Relaxed crystal structures

Pd6Sn5 (C2/c), relaxed in r2SCAN:
{"group": "C2/c", "cell": {"a": 11.872, "b": 7.321, "c": 10.101, "beta": 102.91}, "sites": [["Pd", "4a", 0, 0, 0], ["Pd", "4e", 0, 0.1652, 0.25], ["Pd", "8f", 0.1022, 0.4996, 0.2025], ["Pd", "8f", 0.2001, 0.0155, 0.9041], ["Sn", "4e", 0, 0.8089, 0.25], ["Sn", "8f", 0.1098, 0.3394, 0.4665], ["Sn", "8f", 0.2024, 0.1636, 0.1519]]}

Sn5Te6 (P-1), relaxed in r2SCAN:
{"group": "P-1", "cell": {"a": 7.764, "b": 7.896, "c": 11.994, "alpha": 81.01, "beta": 91.56, "gamma": 81.83}, "sites": [["Te", "1a", 0, 0, 0], ["Te", "1f", 0.5, 0, 0.5], ["Te", "2i", 0.2878, 0.1173, 0.1393], ["Te", "2i", 0.945, 0.2863, 0.4062], ["Te", "2i", 0.6032, 0.4345, 0.678], ["Te", "2i", 0.2509, 0.5971, 0.943], ["Te", "2i", 0.8464, 0.8487, 0.2255], ["Sn", "2i", 0.6343, 0.187, 0.2734], ["Sn", "2i", 0.2762, 0.3627, 0.5467], ["Sn", "2i", 0.9149, 0.5396, 0.8215], ["Sn", "2i", 0.5397, 0.7307, 0.0894], ["Sn", "2i", 0.1802, 0.9112, 0.3648]]}

Sn16HTe16 (I4mm), no spin, relaxed in r2SCAN:
{"group": "I4mm", "cell": {"a": 12.735, "c": 12.985}, "sites": [["Te", "2a", 0, 0, 0.98], ["Sn", "2a", 0, 0, 0.2769], ["Te", "2a", 0, 0, 0.5149], ["Sn", "2a", 0, 0, 0.7484], ["Te", "4b", 0, 0.5, -0.0069], ["Sn", "4b", 0, 0.5, 0.2586], ["Te", "8c", 0.25, 0.25, -0.0067], ["Sn", "8c", 0.2496, 0.2496, 0.2603], ["Sn", "8d", 0.2501, 0, 0.009], ["Te", "8d", 0.2479, 0, 0.2437], ["Sn", "8d", 0.2514, 0, 0.5106], ["Te", "8d", 0.2507, 0, 0.7436], ["H", "2a", 0, 0, 0.1342]]}

Ni6Sn5 (C2/c), relaxed in r2SCAN:
{"group": "C2/c", "cell": {"a": 10.902, "b": 6.953, "c": 9.474, "beta": 100.69}, "sites": [["Ni", "4a", 0, 0, 0], ["Ni", "4e", 0, 0.1599, 0.25], ["Ni", "8f", 0.0998, 0.4859, 0.2015], ["Ni", "8f", 0.1951, 0.004, 0.8978], ["Sn", "4e", 0, 0.8042, 0.25], ["Sn", "8f", 0.108, 0.3418, 0.4656], ["Sn", "8f", 0.2067, 0.1614, 0.1475]]}
